Relaxed structures from a DFT study of the asymmetric 48.6° grain boundary (2 -5 0)/(-14 -1 8) (Σ87) in L12 Al3Sc

They can include metastable forms and reference structures, such as a clean host or a free molecule. Learned potentials proposed many of the starting structures, and made any amorphous part.

A form of the boundary (378 Al and 126 Sc atoms), relaxed in r2SCAN:
504
Lattice="12.2598 0 -0.0071 0 22.0071 0.0109 -0.394 -4.0367 32.8326" pbc="T T T"
Al 6.13 0 0
Al 10.222 0.002 0.013
Sc 4.097 11.004 0.006
Al 4.082 17.452 0.34
Al 8.166 17.45 0.332
Al 12.25 17.457 0.333
Al 2.059 6.448 0.43
Al 10.212 6.447 0.43
Al 6.132 6.452 0.426
Al 2.049 12.89 0.731
Al 6.127 12.891 0.733
Al 10.204 12.893 0.725
Sc 0.005 1.902 0.788
Sc 4.084 1.9 0.782
Sc 8.179 1.896 0.782
Al 6.12 19.349 1.112
Al 2.036 19.359 1.119
Al 10.212 19.358 1.121
Al 0 8.347 1.174
Al 4.103 8.358 1.198
Al 8.165 8.353 1.191
Al 10.215 3.798 1.545
Sc -0.004 14.792 1.454
Sc 4.095 14.78 1.456
Sc 8.149 14.784 1.472
Al 2.051 3.793 1.586
Al 6.133 3.796 1.553
Al 2.062 10.241 1.923
Al 6.127 10.249 1.941
Al 10.204 10.244 1.91
Al 8.185 21.249 1.892
Al -0.006 21.254 1.916
Al 4.079 21.253 1.902
Al 2.041 16.696 2.222
Al 6.12 16.697 2.227
Al 10.196 16.691 2.22
Sc 0.017 5.704 2.31
Sc 4.104 5.705 2.333
Sc 8.152 5.693 2.33
Al 0.002 12.129 2.621
Al 8.163 12.126 2.64
Al 2.038 1.107 2.655
Al 6.127 1.136 2.68
Al 10.238 1.136 2.694
Al 4.091 12.131 2.671
Sc -0.007 18.595 3
Sc 4.065 18.597 3.024
Sc 8.168 18.594 3
Al 2.07 7.584 3.126
Al 6.124 7.601 3.124
Al 10.211 7.571 3.108
Al 2.053 14.023 3.347
Al 10.197 14.035 3.335
Al 8.167 3.026 3.44
Al 6.118 14.012 3.411
Al -0.031 3.062 3.499
Al 4.126 3.051 3.474
Al 6.119 20.499 3.74
Sc 0.005 9.47 3.793
Al 2.021 20.496 3.803
Al 10.241 20.491 3.837
Sc 4.095 9.496 3.897
Sc 8.166 9.496 3.87
Al 4.093 15.893 4.042
Al 8.134 15.927 4.139
Al -0.026 15.952 4.072
Al 10.24 4.882 4.181
Al 6.089 4.938 4.27
Al 2.067 4.976 4.267
Al 10.225 11.388 4.531
Sc 0.001 0.414 4.639
Sc 4.047 0.391 4.606
Sc 8.224 0.388 4.558
Al 2.048 11.374 4.58
Al 6.123 11.371 4.651
Al 10.184 17.839 4.884
Al 6.125 17.868 4.887
Al 2.053 2.403 5.047
Al 0.036 6.792 5.011
Al 8.122 6.848 5.004
Al 2 17.913 4.952
Al 4.13 6.839 5.094
Sc -0.004 13.319 5.193
Sc 8.169 13.255 5.246
Sc 4.084 13.264 5.339
Al 6.105 2.246 5.359
Al 10.22 2.278 5.408
Al 8.158 19.74 5.637
Al 10.252 8.754 5.736
Al 2.038 8.758 5.799
Al -0.007 19.75 5.788
Al 4.046 19.75 5.776
Al 6.148 8.757 5.873
Al 2.008 15.19 5.906
Al 10.187 15.177 5.911
Sc 8.112 4.182 6.05
Al 6.145 15.081 6.187
Al 6.201 -0.495 6.268
Sc 4.059 4.096 6.32
Sc 0.162 4.065 6.397
Al -0.017 10.627 6.415
Al 1.994 -0.622 6.504
Sc 4.107 16.958 6.532
Al 10.204 6.063 6.566
Al 8.211 10.691 6.58
Al 10.27 -0.332 6.691
Al 4.076 10.677 6.664
Sc -0.021 17.018 6.684
Al 2.105 6.222 6.785
Sc 8.039 17.11 6.783
Al 6.132 6.097 7.048
Al 1.865 12.494 7.125
Al 10.272 12.62 7.095
Al 7.967 1.531 7.225
Al 10.115 19.073 7.446
Al 2.37 1.827 7.488
Sc 8.331 7.948 7.714
Al 6.17 12.439 7.725
Sc 12.114 7.781 7.791
Al 10.017 3.348 7.903
Sc 4.165 8.069 7.873
Al 0.097 14.411 7.946
Al 8.265 14.355 7.898
Al 3.723 14.501 7.888
Al 5.729 18.96 7.931
Al 12.003 1.375 8.048
Sc 2.069 18.902 8.055
Sc 4.356 -0.265 8.238
Al 6.352 3.553 8.175
Al 1.852 9.9 8.29
Al 10.483 10.281 8.333
Sc 7.961 20.836 8.343
Al 10.141 16.139 8.38
Al 2.268 4.484 8.654
Al 10.079 5.918 9.106
Al 1.738 -0.523 9.22
Al 7.893 10.461 9.222
Al 3.943 16.992 9.159
Al 9.465 1.103 9.311
Al 4.349 2.508 9.312
Sc 3.475 12.027 9.301
Al 11.676 18.204 9.285
Al 12.009 4.081 9.518
Al 7.449 5.609 9.524
Sc 5.991 15.077 9.5
Al 1.301 16.38 9.486
Al 10.509 13.609 9.589
Al 2.218 7.168 9.731
Sc 11.282 -0.993 9.944
Al 6.581 0.851 9.922
Sc 8.715 18.103 9.882
Al 5.332 10.067 9.983
Al 10.036 8.495 10.103
Al 0.513 11.596 10.061
Al 3.866 19.629 10.087
Sc 1.736 2.147 10.309
Sc 4.545 5.271 10.291
Al 7.926 13.084 10.282
Al 9.307 3.676 10.462
Al 3.291 14.647 10.569
Al 12.06 6.757 10.711
Al 10.723 16.157 10.848
Al 5.985 17.697 10.787
Sc 7.25 8.19 10.855
Al 2.498 9.733 10.919
Al 1.219 19.257 10.905
Al 3.862 0.273 11.025
Al 8.716 -1.309 11.069
Al 6.613 3.335 11.101
Sc 10.028 11.266 11.145
Al 11.347 1.765 11.181
Al 5.322 12.778 11.252
Sc 0.516 14.242 11.337
Al 1.821 4.873 11.405
Al 4.477 7.881 11.492
Al 7.988 15.813 11.517
Al 9.301 6.317 11.671
Sc 3.21 17.324 11.739
Al 12.101 9.384 11.782
Al 10.716 18.836 11.827
Sc 5.977 20.423 11.755
Al 1.106 -0.133 11.954
Al 7.292 10.854 11.989
Sc 8.625 1.404 12.074
Al 3.874 2.971 12.093
Al 2.536 12.384 12.058
Al 10.026 13.898 12.309
Sc 11.38 4.438 12.363
Al 6.565 5.943 12.365
Al 5.283 15.439 12.413
Al 0.484 16.939 12.503
Sc 1.832 7.497 12.657
Al 7.975 18.476 12.66
Al 10.697 -0.512 12.843
Al 9.323 8.995 12.755
Sc 4.565 10.501 12.843
Al 3.232 20.014 12.773
Al 5.908 1.057 12.879
Al 12.082 12.003 12.993
Al 1.144 2.551 13.081
Sc 7.309 13.525 13.149
Al 8.638 4.057 13.214
Al 3.881 5.599 13.243
Al 2.531 15.044 13.287
Al 11.366 7.112 13.487
Sc 10.005 16.568 13.495
Al 5.288 18.102 13.533
Al 6.585 8.598 13.612
Al 7.955 -0.871 13.73
Sc 0.491 19.595 13.669
Sc 3.201 0.678 13.819
Al 1.84 10.132 13.762
Al 9.333 11.635 13.911
Al 10.679 2.158 13.966
Sc 5.916 3.697 14.028
Al 4.58 13.163 14.017
Al 1.146 5.21 14.23
Al 12.065 14.663 14.172
Al 7.284 16.193 14.302
Sc 8.627 6.712 14.375
Al 2.535 17.715 14.447
Al 3.894 8.244 14.484
Al 10.013 19.236 14.549
Al 5.259 -1.233 14.601
Sc 11.373 9.752 14.644
Al 0.472 0.271 14.732
Al 7.949 1.795 14.839
Al 6.609 11.262 14.794
Al 3.199 3.326 14.948
Sc 1.855 12.781 14.889
Al 10.68 4.825 15.137
Al 9.329 14.286 15.087
Al 5.91 6.337 15.235
Sc 4.571 15.82 15.206
Al 12.069 17.326 15.314
Al 1.147 7.864 15.403
Sc 7.287 18.854 15.442
Al 2.527 -1.622 15.521
Al 8.639 9.363 15.55
Sc 9.994 -0.111 15.63
Al 5.243 1.42 15.715
Al 3.897 10.899 15.656
Al 11.382 12.404 15.801
Sc 0.473 2.931 15.862
Al 7.949 4.446 16.002
Al 6.608 13.908 15.962
Sc 3.192 5.972 16.107
Al 1.848 15.428 16.083
Al 9.322 16.947 16.227
Al 10.684 7.473 16.286
Al 4.573 18.476 16.308
Al 12.053 -2.01 16.41
Sc 5.923 8.993 16.417
Al 7.274 -0.489 16.526
Al 1.163 10.513 16.549
Al 2.525 1.04 16.607
Sc 8.654 12.014 16.727
Al 9.998 2.559 16.752
Al 3.898 13.541 16.833
Al 5.239 4.078 16.872
Al 0.465 5.583 17.034
Sc 11.374 15.056 16.973
Al 6.604 16.567 17.12
Al 7.95 7.087 17.179
Sc 1.853 18.098 17.204
Al 3.208 8.623 17.285
Al 9.319 19.608 17.314
Sc 4.559 -0.867 17.392
Al 10.7 10.123 17.431
Al 12.037 0.661 17.513
Sc 7.276 2.167 17.628
Al 5.937 11.65 17.599
Al 2.518 3.701 17.747
Al 1.167 13.161 17.697
Sc 9.992 5.206 17.945
Al 8.648 14.661 17.887
Al 5.237 6.725 18.041
Al 3.898 16.192 17.996
Al 11.375 17.716 18.102
Sc 0.474 8.235 18.191
Al 6.588 19.22 18.233
Al 1.834 -1.249 18.286
Al 9.311 0.272 18.388
Al 7.953 9.743 18.351
Al 4.563 1.794 18.532
Sc 3.22 11.275 18.46
Al 10.7 12.776 18.604
Al -0.218 3.323 18.662
Al 7.267 4.824 18.817
Sc 5.931 14.289 18.806
Al 2.514 6.352 18.923
Al 1.167 15.828 18.868
Sc 8.646 17.309 19.015
Al 10.007 7.855 19.072
Al 3.892 18.858 19.104
Sc 11.355 -1.608 19.165
Al 5.262 9.389 19.222
Al 6.559 -0.115 19.301
Sc 1.842 1.419 19.34
Al 0.481 10.875 19.347
Al 9.316 2.943 19.548
Al 7.965 12.387 19.591
Al 3.209 13.93 19.62
Sc 4.538 4.462 19.686
Al -0.235 5.984 19.842
Al 10.703 15.436 19.754
Sc 7.282 7.486 19.991
Al 5.939 16.929 19.956
Al 1.15 18.499 19.991
Al 8.615 -2.028 20.061
Al 2.524 8.992 20.079
Al 3.872 -0.489 20.175
Sc 10.015 10.489 20.177
Al 11.363 1.048 20.332
Al 6.564 2.548 20.422
Al 1.82 4.089 20.525
Al 5.282 12.043 20.47
Sc 0.467 13.549 20.471
Al 7.972 15.015 20.742
Al 9.311 5.603 20.777
Al 4.555 7.133 20.846
Sc 3.221 16.582 20.76
Al 10.74 18.12 20.88
Al 1.131 -0.849 21.007
Al 12.005 8.603 21.045
Sc 5.87 -2.436 21.079
Sc 8.636 0.663 21.095
Al 2.546 11.67 21.163
Al 3.859 2.174 21.318
Al 7.37 10.106 21.343
Al 10.026 13.114 21.43
Sc 11.331 3.745 21.497
Al 6.525 5.208 21.583
Sc 1.819 6.721 21.689
Al 5.234 14.651 21.734
Al 0.5 16.222 21.653
Al 7.985 17.714 21.81
Al 3.131 19.295 21.766
Al 10.628 -1.271 21.929
Al 9.348 8.253 21.916
Al 5.862 0.289 22.047
Al 1.123 1.829 21.987
Sc 4.596 9.797 21.979
Al -0.213 11.23 22.123
Al 8.556 3.34 22.265
Al 2.54 14.311 22.372
Sc 7.301 12.716 22.543
Sc 10.111 15.84 22.525
Al 3.92 4.903 22.552
Al 7.981 -1.643 22.747
Al 1.81 9.491 22.732
Al 11.334 6.391 22.773
Al 6.515 7.92 22.851
Al 5.266 17.136 22.912
Sc 0.564 18.98 22.89
Sc 3.131 -0.116 22.953
Al 9.629 10.819 23.103
Al 1.338 4.378 23.245
Al 10.546 1.607 23.348
Sc 5.856 2.91 23.334
Al 4.398 12.377 23.31
Al -0.162 13.905 23.317
Al 0.171 -0.217 23.549
Sc 8.372 5.959 23.533
Al 7.498 15.479 23.522
Al 2.382 16.884 23.524
Al 3.954 7.526 23.612
Al 10.109 18.51 23.615
Al 7.904 0.995 23.675
Al 1.767 12.068 23.729
Al 9.578 13.503 24.18
Sc 3.886 -2.85 24.492
Al 1.706 1.847 24.455
Al 1.364 7.706 24.502
Al 9.994 8.086 24.545
Sc 7.491 18.252 24.596
Al 5.495 14.434 24.66
Sc 9.778 -0.915 24.78
Al -0.156 16.612 24.786
Al 6.118 -0.973 24.903
Al 8.124 3.486 24.946
Al 3.581 3.632 24.936
Al 11.749 3.575 24.888
Al 1.83 14.639 24.932
Sc 7.682 9.918 24.962
Sc -0.267 10.205 25.044
Al 5.677 5.547 25.109
Sc 3.516 10.039 25.12
Al 9.477 16.159 25.346
Al 1.732 -1.086 25.388
Al 3.879 16.455 25.609
Al 1.575 5.367 25.739
Al 9.982 5.493 25.709
Al 5.715 11.889 25.786
Al 9.742 11.765 26.049
Sc 3.808 0.876 26.051
Al 1.577 18.319 26.143
Sc 11.868 0.969 26.15
Al 7.771 7.309 26.17
Sc 7.74 1.029 26.303
Al 3.636 7.296 26.255
Al 1.643 11.924 26.268
Al 9.853 18.608 26.33
Al 11.864 7.359 26.42
Sc 11.685 13.922 26.437
Sc 7.787 13.89 26.514
Al 5.702 2.905 26.647
Al 5.645 18.482 26.566
Sc 3.735 13.805 26.785
Al 1.66 2.81 26.923
Al 9.839 2.796 26.929
Al 11.854 -1.763 27.046
Al 5.699 9.23 26.962
Al 9.809 9.228 27.036
Al 7.801 -1.763 27.059
Al 1.595 9.232 27.098
Al 3.689 -1.753 27.197
Al 1.627 15.709 27.427
Sc 7.762 4.723 27.495
Al 5.742 15.74 27.476
Sc 3.678 4.731 27.589
Sc 11.851 4.667 27.641
Al 7.717 11.148 27.74
Al 3.725 11.139 27.83
Al 11.81 11.194 27.823
Al 9.793 15.584 27.788
Al 1.663 0.148 27.95
Al 5.722 0.118 27.948
Al 9.846 0.074 27.883
Al 5.724 6.615 28.183
Sc 7.8 17.596 28.228
Sc 11.846 17.573 28.195
Al 1.622 6.599 28.304
Al 9.798 6.612 28.254
Sc 3.623 17.599 28.276
Al 5.757 13.049 28.565
Al 9.78 13.011 28.568
Al 3.713 2.059 28.695
Al 1.607 13.105 28.654
Al 11.872 2.035 28.762
Al 7.753 2.094 28.792
Sc 7.752 8.49 28.937
Al 1.605 -2.504 28.998
Al 9.826 -2.509 29.031
Sc 3.681 8.491 28.964
Sc 11.842 8.517 29.042
Al 5.728 -2.512 29.095
Al 11.878 14.924 29.335
Al 5.729 3.974 29.423
Al 7.72 14.935 29.361
Al 3.68 14.96 29.395
Al 1.65 3.952 29.5
Al 9.794 3.963 29.487
Al 1.636 10.415 29.726
Al 5.723 10.385 29.71
Al 9.777 10.402 29.709
Sc 3.678 -0.607 29.835
Sc 7.782 -0.61 29.811
Sc 11.854 -0.609 29.835
Al 1.609 16.851 30.14
Al 3.684 5.861 30.194
Al 7.756 5.855 30.164
Al 11.845 5.858 30.214
Al 5.72 16.851 30.154
Al 9.809 16.88 30.179
Sc 3.695 12.294 30.504
Sc 7.743 12.282 30.501
Sc 11.83 12.283 30.524
Al 1.651 1.296 30.614
Al 5.727 1.29 30.607
Al 9.806 1.291 30.612
Al 3.662 -3.262 30.942
Al 7.768 -3.267 30.932
Al 11.853 -3.267 30.919
Al 1.643 7.743 30.925
Al 5.719 7.738 30.893
Al 9.785 7.745 30.911
Al 9.795 14.194 31.248
Al 1.631 14.189 31.289
Al 5.714 14.19 31.282
Sc 3.697 3.203 31.363
Sc 7.752 3.207 31.378
Sc 11.851 3.194 31.38
Al 3.682 9.633 31.643
Al 7.743 9.628 31.636
Al 1.635 -1.371 31.713
Al 5.727 -1.362 31.723
Al 9.81 -1.372 31.715
Al 11.847 9.64 31.66
Sc 11.841 16.084 32.047
Al 1.643 5.094 32.109
Al 5.72 5.096 32.101
Al 9.798 5.096 32.104
Sc 3.668 16.091 32.053
Sc 7.763 16.087 32.053
Al 1.635 11.539 32.404
Al 5.715 11.534 32.408
Al 9.788 11.538 32.404
Al 3.681 0.537 32.502
Al 7.765 0.535 32.494
Al 11.856 0.53 32.494
Al 1.624 -4.023 32.811
Sc -0.394 6.967 32.833
Sc 7.749 6.982 32.828
